Relaxed structures: Fm-3m SrS(100) on F-43m CdTe(100)

5 cells of SrS(100) on 4 of CdTe(100), with [031] along [01-1]; the film is strained by −3.1% and −3.1% in the plane and +1.2% along its normal. The learned potential PET-MAD placed the film on the substrate, for up to three pairs of terminations. DFT then relaxed up to 6 Å on each side of the interface, with the rest of the substrate held and the rest of the film rigid, and the same atoms of each slab alone.

The interface (28 Cd, 30 S, 30 Sr and 28 Te atoms), relaxed in r2SCAN+rVV10:
116
Lattice="0 9.2304 0 -9.2304 0 0 0 0 51.84" pbc="T T F"
Cd -6.926 2.304 6.783
Te -4.296 2.308 6.814
Te -0.323 2.311 6.819
Te -8.912 6.923 6.814
Te -4.938 6.926 6.819
Cd -2.311 6.919 6.783
Cd -4.615 0.003 8.498
Cd 0 0.001 8.495
Cd -4.615 4.616 8.495
Cd 0 4.618 8.498
Te -6.925 0.015 10.145
Te -6.922 4.602 10.145
Te -2.309 4.63 10.145
Te -2.307 9.217 10.145
Cd -6.923 2.308 11.77
Cd -2.308 2.308 11.77
Cd -6.923 6.923 11.77
Cd -2.308 6.923 11.77
Te -4.615 2.308 13.402
Te 0 2.308 13.402
Te -4.615 6.923 13.402
Te 0 6.923 13.402
Cd -4.615 0 15.033
Cd 0 0 15.033
Cd -4.615 4.615 15.033
Cd 0 4.615 15.033
Te -6.923 0 16.665
Te -2.308 0 16.665
Te -6.923 4.615 16.665
Te -2.308 4.615 16.665
Cd -6.923 2.308 18.297
Cd -2.308 2.308 18.297
Cd -6.923 6.923 18.297
Cd -2.308 6.923 18.297
Te -4.615 2.308 19.929
Te 0 2.308 19.929
Te -4.615 6.923 19.929
Te 0 6.923 19.929
Cd -4.615 0 21.56
Cd 0 0 21.56
Cd -4.615 4.615 21.56
Cd 0 4.615 21.56
Te -2.295 4.539 23.147
Te -2.315 9.212 23.135
Te -6.918 0.041 23.228
Te -6.934 4.626 23.198
Cd -2.406 6.876 24.691
Cd -2.186 2.242 24.807
Cd -7.071 6.944 24.845
Cd -6.832 2.359 24.905
Te -4.697 6.338 26.327
Te -0.206 7.414 26.419
Te -4.422 2.243 26.532
Te -9.169 2.336 26.544
Cd -0.813 4.863 27.199
Cd -4.089 8.836 27.213
S -1.747 4.818 29.644
Sr -4.606 5.676 29.73
Sr -2.709 2.051 29.778
Sr -0.791 7.604 29.834
S -3.632 8.505 29.755
S -7.315 6.616 29.931
Sr -6.477 0.195 29.965
S -5.474 2.924 30.046
Sr -8.177 3.806 29.957
S -9.199 1.097 30.08
S -4.522 5.733 32.846
S -6.385 0.168 32.931
S -2.706 2.031 32.872
Sr -5.466 2.958 32.949
S -8.259 3.87 32.935
Sr -1.784 4.788 32.902
Sr -7.311 6.629 32.907
S -0.873 7.538 32.883
Sr -3.621 8.493 32.903
Sr -9.177 1.089 32.967
Sr -6.395 0.175 35.948
S -9.165 1.098 35.948
Sr -2.703 2.021 35.948
S -5.472 2.944 35.948
Sr -8.241 3.868 35.948
S -1.78 4.79 35.948
Sr -4.549 5.714 35.948
S -7.318 6.637 35.948
Sr -0.857 7.56 35.948
S -3.626 8.483 35.948
S -6.395 0.175 38.995
Sr -9.165 1.098 38.995
S -2.703 2.021 38.995
Sr -5.472 2.944 38.995
S -8.241 3.868 38.995
Sr -1.78 4.79 38.995
S -4.549 5.714 38.995
Sr -7.318 6.637 38.995
S -0.857 7.56 38.995
Sr -3.626 8.483 38.995
Sr -6.391 0.176 42.045
S -9.16 1.101 42.027
Sr -2.699 2.022 42.045
S -5.467 2.947 42.027
Sr -8.237 3.868 42.045
S -1.775 4.793 42.027
Sr -4.545 5.714 42.045
S -7.314 6.639 42.027
Sr -0.853 7.56 42.045
S -3.621 8.485 42.027
Sr -9.158 1.097 45.021
Sr -5.466 2.944 45.021
Sr -1.774 4.79 45.021
Sr -7.312 6.636 45.021
Sr -3.62 8.482 45.021
S -6.389 0.176 45.066
S -2.697 2.022 45.066
S -8.235 3.868 45.066
S -4.543 5.714 45.066
S -0.85 7.56 45.066

The strained slab of Fm-3m SrS(100) alone (30 S and 30 Sr atoms), relaxed in r2SCAN+rVV10:
60
Lattice="0 9.2304 0 -9.2304 0 0 0 0 28.8" pbc="T T F"
S -9.162 1.093 6.806
S -5.47 2.939 6.806
S -1.778 4.785 6.806
S -7.316 6.631 6.806
S -3.624 8.477 6.806
Sr -6.393 0.169 6.852
Sr -2.701 2.015 6.852
Sr -8.239 3.861 6.852
Sr -4.547 5.707 6.852
Sr -0.855 7.553 6.852
S -6.397 0.172 9.845
Sr -9.165 1.093 9.826
S -2.705 2.018 9.845
Sr -5.473 2.939 9.826
S -8.243 3.864 9.845
Sr -1.781 4.786 9.826
S -4.551 5.71 9.845
Sr -7.319 6.632 9.826
S -0.859 7.556 9.845
Sr -3.627 8.478 9.826
Sr -6.398 0.171 12.876
S -9.168 1.094 12.876
Sr -2.706 2.017 12.876
S -5.475 2.94 12.876
Sr -8.244 3.863 12.876
S -1.783 4.786 12.876
Sr -4.552 5.709 12.876
S -7.321 6.632 12.876
Sr -0.86 7.556 12.876
S -3.629 8.479 12.876
S -6.398 0.171 15.923
Sr -9.168 1.094 15.923
S -2.706 2.017 15.923
Sr -5.475 2.94 15.923
S -8.244 3.863 15.923
Sr -1.783 4.786 15.923
S -4.552 5.709 15.923
Sr -7.321 6.632 15.923
S -0.86 7.556 15.923
Sr -3.629 8.479 15.923
Sr -6.394 0.172 18.973
S -9.163 1.097 18.955
Sr -2.702 2.018 18.973
S -5.47 2.943 18.955
Sr -8.24 3.864 18.973
S -1.778 4.789 18.955
Sr -4.548 5.71 18.973
S -7.317 6.635 18.955
Sr -0.856 7.556 18.973
S -3.624 8.481 18.955
Sr -9.161 1.093 21.949
Sr -5.469 2.939 21.949
Sr -1.777 4.786 21.949
Sr -7.315 6.632 21.949
Sr -3.623 8.478 21.949
S -6.392 0.171 21.994
S -2.7 2.018 21.994
S -8.238 3.864 21.994
S -4.546 5.71 21.994
S -0.853 7.556 21.994

The interface (28 Cd, 30 S, 30 Sr and 28 Te atoms), relaxed in r2SCAN+rVV10:
116
Lattice="0 9.2304 0 -9.2304 0 0 0 0 56" pbc="T T F"
Te -0.024 2.299 7.151
Te -4.64 6.915 7.151
Cd -9.229 0.595 9.222
Cd -9.217 4.02 9.212
Cd -4.614 5.21 9.222
Cd -4.602 8.635 9.212
Te -6.919 0.006 10.736
Te -2.306 0.007 10.747
Te -6.921 4.622 10.747
Te -2.304 4.622 10.736
Cd -6.899 2.311 12.391
Cd -2.329 2.32 12.393
Cd -6.945 6.935 12.393
Cd -2.283 6.926 12.391
Te -4.615 2.308 14.013
Te 0 2.308 14.013
Te -4.615 6.923 14.013
Te 0 6.923 14.013
Cd -4.615 0 15.645
Cd 0 0 15.645
Cd -4.615 4.615 15.645
Cd 0 4.615 15.645
Te -6.923 0 17.277
Te -2.308 0 17.277
Te -6.923 4.615 17.277
Te -2.308 4.615 17.277
Cd -6.923 2.308 18.909
Cd -2.308 2.308 18.909
Cd -6.923 6.923 18.909
Cd -2.308 6.923 18.909
Te -4.615 2.308 20.54
Te 0 2.308 20.54
Te -4.615 6.923 20.54
Te 0 6.923 20.54
Cd -4.615 0 22.172
Cd 0 0 22.172
Cd -4.615 4.615 22.172
Cd 0 4.615 22.172
Te -6.923 0 23.804
Te -2.308 0 23.804
Te -6.923 4.615 23.804
Te -2.308 4.615 23.804
Cd -6.934 2.333 25.437
Cd -2.367 2.293 25.42
Cd -6.867 6.903 25.431
Cd -2.314 6.946 25.444
Te -0.05 2.575 27.019
Te -4.644 1.989 27.06
Te -4.597 6.621 27.123
Te -9.198 7.137 27.063
Cd -8.641 0.3 28.494
Cd -4.012 4.174 28.643
Cd -0.626 4.91 28.624
Cd -5.352 8.818 28.646
Te -6.976 0.486 30.604
Te -2.305 4.548 30.695
Sr -8.624 8.247 33.639
S -2.177 9.174 33.591
Sr -4.951 0.857 33.693
S -7.733 1.804 33.706
Sr -1.272 2.71 33.658
S -4.051 3.629 33.685
Sr -6.795 4.562 33.73
S -0.318 5.481 33.656
Sr -3.098 6.41 33.661
S -5.857 7.311 33.683
S -4.949 0.867 36.684
Sr -7.725 1.785 36.693
S -1.263 2.713 36.676
Sr -4.027 3.639 36.686
S -6.8 4.557 36.703
Sr -0.339 5.483 36.674
S -3.102 6.408 36.679
Sr -5.873 7.328 36.68
S -8.644 8.249 36.67
Sr -2.178 9.174 36.653
Sr -4.952 0.868 39.717
S -7.721 1.791 39.717
Sr -1.26 2.714 39.717
S -4.029 3.637 39.717
Sr -6.798 4.56 39.717
S -0.337 5.483 39.717
Sr -3.106 6.406 39.717
S -5.875 7.329 39.717
Sr -8.644 8.252 39.717
S -2.183 9.175 39.717
S -4.952 0.868 42.764
Sr -7.721 1.791 42.764
S -1.26 2.714 42.764
Sr -4.029 3.637 42.764
S -6.798 4.56 42.764
Sr -0.337 5.483 42.764
S -3.106 6.406 42.764
Sr -5.875 7.329 42.764
S -8.644 8.252 42.764
Sr -2.183 9.175 42.764
Sr -4.948 0.868 45.814
S -7.716 1.793 45.796
Sr -1.255 2.714 45.814
S -4.024 3.639 45.796
Sr -6.794 4.56 45.814
S -0.332 5.485 45.796
Sr -3.101 6.407 45.814
S -5.87 7.331 45.796
Sr -8.64 8.253 45.814
S -2.178 9.178 45.796
S -4.945 0.868 48.835
Sr -7.715 1.79 48.79
S -1.253 2.714 48.835
Sr -4.022 3.636 48.79
S -6.791 4.56 48.835
Sr -0.33 5.482 48.79
S -3.099 6.406 48.835
Sr -5.869 7.328 48.79
S -8.637 8.252 48.835
Sr -2.176 9.174 48.79
